Relaxed structures from a DFT study of Zn on Al's site near the interface of amorphous Al2O3 on amorphous InGaZn4O7

They can include metastable forms and reference structures, such as a clean host or a free molecule. Learned potentials proposed many of the starting structures, and made any amorphous part.

A periodic cell (Al103Ga22In22O310Zn89, net moment 1 μB), relaxed in HSE06:
546
Lattice="11 11 0 -11 11 0 0 0 25.5228" pbc="T T T"
Zn 3.556 4.385 0.038
Al -7.394 12.342 0.017
Al 3.61 12.347 0.036
Zn 3.566 15.387 0.039
Zn 0.554 1.357 0.168
O -2.446 7.766 0.163
Zn 0.55 12.345 0.18
O -5.497 14.866 0.165
O 5.514 14.894 0.166
O -2.446 18.76 0.178
Al -0.322 4.597 0.337
Zn -5.916 8.636 0.34
Al -0.313 15.587 0.326
Zn 2.251 17.955 0.326
Zn 2.231 6.977 0.368
Zn -0.489 7.91 0.417
Zn 5.081 8.634 0.371
Ga -4.372 11.499 0.478
Ga 6.631 11.494 0.505
Zn -0.49 18.887 0.473
O -4.014 9.729 0.55
O 6.989 9.725 0.573
In -3.436 5.831 0.658
In -3.429 16.824 0.664
O -7.808 8.834 0.752
O 3.194 8.843 0.773
O 2.991 5.61 1.424
O -4.998 7.208 1.405
O 6.004 7.201 1.419
Zn -2.387 13.282 1.414
Zn 8.61 13.297 1.41
O 2.996 16.616 1.419
O -7.052 12.847 1.678
O 3.953 12.862 1.693
O -0.569 1.559 1.815
O -0.565 12.555 1.825
O -3.232 3.982 2.059
O -0.141 4.484 2.121
O 0.868 7.601 2.096
In 7.739 8.447 2.111
In -3.258 8.458 2.093
O -4.146 12.352 2.091
O 6.864 12.361 2.107
O -3.228 14.969 2.058
O -0.127 15.477 2.109
O 0.861 18.595 2.113
In -5.282 14.192 2.253
In 5.718 14.198 2.265
Zn 4.456 6.521 2.377
Zn 4.462 17.524 2.374
O -2.355 6.591 2.546
O -2.359 17.576 2.546
Zn 1.361 5.701 2.575
Zn -8.631 8.892 2.591
Zn 2.364 8.902 2.614
Zn 1.366 16.702 2.567
Zn -0.274 10.897 2.796
Zn 10.703 10.893 2.763
O -1.465 9.364 2.932
O -1.463 20.352 2.939
O -9.325 10.679 3.031
O 1.684 10.686 3.045
Ga -7.946 11.961 3.039
Ga 3.058 11.963 3.055
Zn 0.329 2.792 3.154
Zn 0.338 13.797 3.152
O -6.124 15.873 3.301
O 4.867 15.876 3.307
Zn -0.515 7.699 3.536
In -2.059 4.827 3.632
O -7.209 7.915 3.615
O 3.796 7.915 3.622
O -4.048 9.58 3.62
O 6.961 9.586 3.632
In -2.062 15.82 3.634
Zn -0.503 18.703 3.562
O 2.177 2.445 3.79
O -6.611 11.014 3.845
O 4.406 11.018 3.849
Zn -4.703 11.638 3.845
O 2.181 13.452 3.798
Zn 6.312 11.65 3.862
O 1.964 5.455 4.446
Zn -5.706 8.929 4.436
Zn 5.292 8.943 4.436
O -5.461 13.543 4.351
O 5.554 13.547 4.364
O 1.96 16.469 4.445
In 3.449 3.852 4.625
Ga -2.364 10.005 4.577
Ga 8.643 10.01 4.585
In 3.437 14.863 4.643
O -0.791 3.392 4.687
O -0.785 14.401 4.685
Zn -5.241 5.708 4.833
O -0.728 11.153 4.782
O 10.275 11.164 4.765
Zn -5.235 16.71 4.829
O 0.919 8.371 4.865
O 0.926 19.391 4.887
O -1.032 6.296 5.016
O -1.04 17.307 5.017
Zn 2.606 7.31 5.076
Zn -9.962 10.344 5.119
Zn 2.611 18.319 5.081
Zn 1.007 10.314 5.212
O -3.415 5.015 5.281
O -3.332 11.421 5.34
O -3.415 16.011 5.282
O 7.677 11.422 5.359
O -4.659 7.362 5.554
O 6.354 7.363 5.551
In 0.39 4.822 5.736
Zn -6.756 11.452 5.734
Zn 4.262 11.461 5.738
In 0.389 15.838 5.736
O -2.076 8.616 5.752
O -2.068 19.628 5.766
Ga -2.882 6.859 5.899
Zn -1.58 12.536 5.93
Zn 9.422 12.539 5.936
Ga -2.87 17.863 5.902
O -6.359 15.637 6.08
O 4.645 15.636 6.09
O -5.901 9.738 6.188
O 5.105 9.737 6.2
O -8.613 11.203 6.212
O 2.408 11.22 6.209
In -4.555 14.214 6.177
In 6.451 14.216 6.19
In -0.268 7.923 6.594
In -0.258 18.952 6.611
O 1.798 3.573 6.685
O 1.811 14.59 6.673
O 3.243 7.728 6.847
Zn -4.366 10.81 6.902
Zn 6.642 10.806 6.921
O 3.246 18.73 6.854
Zn 1.515 1.65 7.045
O -5.637 12.456 7.012
O 5.376 12.455 7.023
Zn 1.526 12.667 7.032
O -2.815 13.446 7.138
Zn -5.684 8.135 7.231
Zn 5.315 8.12 7.218
O 8.192 13.451 7.154
O 0.563 6.15 7.423
O 0.563 17.163 7.418
O 0.732 9.463 7.477
Zn -8.263 9.579 7.469
Zn 2.761 9.585 7.458
O -0.302 1.459 7.61
O -0.293 12.473 7.592
O 0.735 20.426 7.583
O -2.256 6.916 7.718
O -2.257 17.925 7.726
Zn 4.692 5.116 7.969
Zn 4.696 16.123 7.976
Zn 2.327 6.785 8.239
O -4.734 15.047 8.182
O 6.265 15.044 8.198
Zn 2.323 17.796 8.247
O -4.229 9.66 8.444
Ga 1.976 3.828 8.537
O -5.383 6.763 8.536
O 5.61 6.76 8.53
O 6.791 9.678 8.476
Zn -1.29 13.863 8.54
Ga 1.981 14.841 8.528
Zn -1.291 2.853 8.561
Zn 0.047 10.832 8.642
Zn -6.758 12.18 8.579
Zn 4.245 12.182 8.583
Zn 0.038 21.835 8.679
Zn -3.675 5.629 8.835
Zn -3.997 13.373 8.801
Zn 7.007 13.368 8.817
Zn -3.679 16.638 8.827
O -7.161 10.298 8.919
O 3.839 10.302 8.918
O -8.435 13.115 8.909
O 2.567 13.125 8.894
Zn -0.73 5.711 8.972
Zn -0.737 16.728 8.962
O 3.124 5.118 9.112
In -2.672 8.519 9.127
In 8.35 8.531 9.143
O 3.125 16.128 9.115
O -2.199 15.474 9.333
O -2.197 4.469 9.352
O 0.409 15.017 9.426
O 0.413 3.998 9.452
O -1.483 10.12 9.69
O 9.514 10.14 9.751
O 2.385 7.731 9.864
O -5.305 12.408 9.929
O 5.691 12.411 9.941
O 2.386 18.733 9.878
Zn -5.285 10.246 10.09
Zn 5.734 10.262 10.115
O -2.425 13.045 10.07
O 8.577 13.046 10.101
O 1.182 10.964 10.25
O -0.518 7.113 10.28
O -9.812 10.974 10.281
O -0.529 18.131 10.279
O -3.442 7.094 10.41
Zn -5.455 7.279 10.4
Zn 5.541 7.294 10.388
O -3.448 18.107 10.411
In -8.134 9.617 10.694
In 2.863 9.616 10.687
Ga -2.418 11.372 10.811
Ga 8.593 11.393 10.886
In -8.839 12.695 10.999
In 2.153 12.691 10.975
Ga -2.563 3.677 11.125
Ga 1.119 7.256 11.075
Ga -2.56 14.682 11.099
Ga 1.108 18.27 11.077
Zn 3.484 5.108 11.225
O -6.219 8.848 11.24
O 4.782 8.859 11.239
Zn 3.486 16.108 11.23
O -4.379 14.895 11.339
Zn 0.424 4.386 11.416
Zn -0.204 9.956 11.39
O -3.804 10.385 11.361
O 7.184 10.434 11.422
Ga -5.579 13.473 11.391
Ga 5.411 13.473 11.406
O 6.619 14.889 11.374
Zn 0.418 15.407 11.39
Zn -0.196 20.985 11.425
O -7.279 14.186 11.506
O 3.711 14.184 11.497
Zn -1.994 6.953 11.724
Zn -2.003 17.971 11.729
O -7.494 11.317 11.822
O 3.485 11.319 11.825
O -1.392 15.942 11.838
O -1.386 4.925 11.86
O -6.039 6.146 11.947
O 4.954 6.156 11.929
O 1.222 8.813 12.043
O 1.727 5.763 12.062
O 1.723 16.773 12.058
O 1.217 19.817 12.062
O 0.757 2.647 12.211
O -1.191 11.42 12.159
O 9.834 11.446 12.229
O 0.739 13.659 12.151
O -1.564 8.647 12.643
O -1.578 19.666 12.659
Zn -4.519 5.301 12.791
Zn -4.519 16.309 12.751
O -2.534 2.624 12.911
O -2.514 13.644 12.877
Zn -6.241 7.859 12.979
Zn 4.735 7.858 12.973
Zn -3.22 9.584 13.016
Zn 7.754 9.582 13.049
O -5.345 12.638 13.128
O 5.627 12.639 13.15
Ga -0.795 12.964 13.108
Ga -0.794 1.996 13.199
Al -6.851 11.539 13.419
Al 4.112 11.541 13.427
O -2.992 6.244 13.622
O -2.998 17.252 13.601
Zn 0.048 8.583 13.695
Zn 0.037 19.578 13.698
Zn -1.327 5.294 13.81
Zn -1.347 16.276 13.79
O 3.02 7.536 13.89
O 3.028 18.544 13.883
Al 2.021 6.072 14.048
Al 2.025 17.081 14.024
O -4.638 8.334 14.104
O 6.336 8.342 14.1
Ga -3.86 13.44 14.106
Ga 7.117 13.422 14.13
Zn 1.569 13.711 14.149
Zn -6.669 14.264 14.068
Zn 4.314 14.256 14.095
Zn 1.601 2.689 14.166
O 2.738 4.429 14.243
O 0.234 6.669 14.235
O 2.743 15.445 14.239
O 0.236 17.674 14.224
O -6.746 9.992 14.34
O 4.231 9.997 14.348
O -7.787 12.662 14.285
O 3.183 12.671 14.294
O -4.788 15.088 14.306
O -0.478 3.726 14.404
O 0.199 12.263 14.427
O -0.436 14.756 14.391
O 6.189 15.07 14.352
O 0.2 1.271 14.539
O -3.739 10.639 14.591
O 7.231 10.636 14.639
O 1.26 9.64 14.839
Al -8.111 8.93 14.944
O 1.259 20.631 14.878
Al -3.421 7.324 14.984
Al 2.87 8.922 14.955
Al -3.456 18.316 14.963
Al -5.167 9.783 15.249
Al 5.792 9.774 15.263
Al -10.626 10.967 15.602
Al 0.389 11.011 15.558
O -3.168 12.899 15.749
O 7.801 12.89 15.786
O -2.005 18.847 15.831
O -1.939 7.815 15.855
O -1.256 10.412 15.941
O 4.342 5.697 16.016
O 1.82 6 15.994
O 9.729 10.432 16.024
Al -2.836 11.192 15.965
Al 8.128 11.186 16.012
Al -5.098 15.781 16.038
O 4.353 16.707 16.023
O 1.837 17.027 15.988
Al 0.197 17.692 16.035
Al -0.239 3.768 16.121
Al 0.186 6.708 16.06
O -6.347 14.272 16.12
Al -0.228 14.782 16.107
Al 5.897 15.784 16.065
Al 2.98 4.434 16.152
O -4.171 6.374 16.24
O 4.586 14.259 16.176
Al 2.97 15.455 16.154
O -4.216 17.392 16.224
O 1.491 3.25 16.267
O 1.505 14.276 16.266
O -5.588 11.181 16.512
O -0.899 5.411 16.586
O -7.83 8.431 16.597
O 3.186 8.412 16.599
O 5.328 11.176 16.564
O -0.89 16.426 16.582
O -4.602 8.901 16.689
O 6.338 8.906 16.71
O -3.559 15.179 16.92
O -3.601 4.16 16.98
Al -1.255 8.97 16.969
O 0.279 19.158 17.048
Al -1.32 19.939 16.987
O 0.341 8.187 17.068
O 0.915 11.557 17.061
Al -6.096 12.798 17.072
Al 4.836 12.792 17.122
O -10.068 11.521 17.161
O -1.127 13.88 17.245
O -1.13 2.848 17.257
Al 3.509 6.487 17.414
Al 3.51 17.51 17.417
Al -2.463 5.386 17.533
Al 1.62 13.017 17.535
Al 7.956 13.549 17.536
Al -3.011 13.561 17.508
Al -2.439 16.378 17.538
Al 1.687 2.05 17.574
O -3.199 11.008 17.706
O 7.723 10.999 17.745
Al -4.581 7.468 17.798
Al 6.408 7.455 17.791
Al 1.925 8.646 17.835
O -7.662 12.626 17.796
Al 1.852 19.634 17.771
O 3.067 4.72 17.938
O 3.283 12.544 17.95
O 3.054 15.76 17.94
Al 6.063 10.243 17.985
Al -4.863 10.264 17.965
O 6.16 13.349 18.214
O -4.788 13.403 18.167
O -5.981 6.566 18.439
O 5.019 6.556 18.444
O -3.224 6.605 18.574
O 2.42 7.193 18.631
O -9.185 10.18 18.619
O -3.214 17.608 18.558
O 2.417 18.251 18.632
O -1.49 9.431 18.671
O -1.536 20.42 18.683
O 2.209 10.035 18.838
O 1.099 13.957 18.931
O 1.098 2.943 18.956
Al -0.813 3.072 19.111
O -1.837 4.579 19.085
O -5.021 8.819 19.056
O 5.976 8.818 19.085
O -2.195 12.905 19.082
O 8.761 12.911 19.09
Al -0.796 14.08 19.1
O -1.837 15.573 19.085
Al -2.029 11.146 19.229
Al 3.318 11.339 19.246
O 5.075 11.133 19.327
Al 8.9 11.146 19.256
O -5.698 11.207 19.264
Zn -7.595 11.451 19.304
Al 2.525 4.196 19.509
Al 2.507 15.2 19.492
Al -5.248 14.085 19.706
Al 5.734 14.109 19.726
O -4.546 15.69 20.047
O -4.554 4.702 20.059
O 1.134 5.301 20.072
Al -2.818 5.628 20.148
Al -5.811 5.946 20.083
Al 5.191 5.925 20.082
Al -0.99 8.504 20.069
O -7.044 14.1 20.108
O 3.939 14.124 20.108
O 1.136 16.315 20.067
Al -2.826 16.612 20.148
Al -1.019 19.478 20.065
O 0.735 8.41 20.155
O 0.721 19.443 20.174
Al 2.022 6.961 20.337
O -0.312 11.261 20.264
O 10.566 11.283 20.285
Al 2.033 17.977 20.338
Al 1.182 10.144 20.427
Al -9.971 10.2 20.435
O -1.667 6.998 20.468
O -1.642 17.954 20.469
O 3.57 5.567 20.636
Al 5.042 8.635 20.575
Al -5.949 8.662 20.553
O -3.186 10.807 20.564
O 7.723 10.821 20.567
O 3.567 16.591 20.635
O -8.677 11.312 20.832
Al -4.838 11.357 20.824
O 2.449 11.417 20.789
O -0.49 3.037 20.949
Al 6.076 11.349 20.868
O -0.468 14.042 20.94
O -7.678 8.336 20.955
O 3.314 8.325 20.979
O 5.892 13.075 21.149
O 5.853 7.15 21.195
O -5.146 7.174 21.187
O -5.068 13.079 21.153
Al 0.56 4.366 21.419
Al 0.562 15.382 21.418
O -5.699 10.02 21.621
O -1.548 20.159 21.625
Al -0.285 1.444 21.701
O -1.462 9.182 21.655
O 5.285 9.982 21.663
Al -0.249 12.441 21.664
Al -6.713 13.618 21.84
Al 4.251 13.638 21.847
O 2.172 3.775 22.035
O -2.63 5.549 22.021
O 2.177 14.778 22.038
O -2.653 16.546 22.022
O 1.834 6.638 22.139
O 1.829 17.65 22.133
Al -1.971 7.296 22.191
Al -2.569 10.493 22.229
Al 8.391 10.493 22.225
Al -1.99 18.298 22.184
O 0.953 10.075 22.362
O 0.83 21.118 22.422
Al 3.276 5.325 22.505
O -1.748 12.137 22.534
O 9.206 12.137 22.543
Al 3.276 16.342 22.505
Al -8.701 11.309 22.593
Al 2.349 11.321 22.579
Al -8.024 8.074 22.731
Al 2.978 8.06 22.747
O -7.071 12.141 22.743
O 3.954 12.154 22.77
O -6.292 15.069 22.822
O 4.703 15.086 22.82
O 1.041 1.645 22.95
O 1.074 12.625 22.923
O -0.221 4.815 22.962
O -3.366 7.934 23.006
O 7.621 7.907 23.031
O -4.148 11.321 22.987
O 6.816 11.324 22.999
O -0.227 15.832 22.953
Al -5.03 7.226 23.073
Al 5.967 7.2 23.089
O -6.795 6.831 23.153
O 4.207 6.813 23.16
Al -2.051 4.588 23.34
O -0.563 7.487 23.276
Al -5.946 10.581 23.343
Al -2.057 15.594 23.34
O -0.586 18.495 23.274
Al -0.378 9.302 23.365
Al 5.061 10.56 23.387
O -3.446 14.38 23.407
O 7.543 14.389 23.406
Al -0.42 20.301 23.428
O -7.771 9.842 23.46
O 3.255 9.846 23.483
Al -3.096 12.661 23.543
Al 7.868 12.665 23.553
Al 0.803 17.367 23.644
Al 0.821 6.354 23.653
Al 1.633 3.279 23.763
Al 1.644 14.271 23.762
O -2.028 9.946 23.893
O 8.935 9.943 23.893
Al -4.966 15.205 24.008
Al 6.032 15.228 24.001
O 2.272 5.091 24.085
O -5.259 8.877 24.056
O 5.743 8.861 24.088
O 2.273 16.099 24.084
O -4.475 5.889 24.209
O 1.94 7.866 24.216
O -4.478 16.866 24.229
O 1.922 18.874 24.199
Al -3.304 8.896 24.538
Al 7.68 8.878 24.557
O -8.003 13.735 24.757
O 3.006 13.737 24.762
Al -8.903 9.563 24.99
Al 2.117 9.571 24.996
O -5.964 11.417 25.049
O 0.386 3.183 25.099
O -1.932 4.752 25.121
O 0.299 9.533 25.077
O 5.036 11.408 25.084
O 0.385 14.168 25.081
O -1.926 15.751 25.119
O 0.277 20.514 25.128
O -2.988 12.469 25.266
O 7.995 12.474 25.273
O 0.342 6.158 25.422
O 0.346 17.155 25.418
O -8.841 11.316 25.471
O 2.166 11.321 25.494
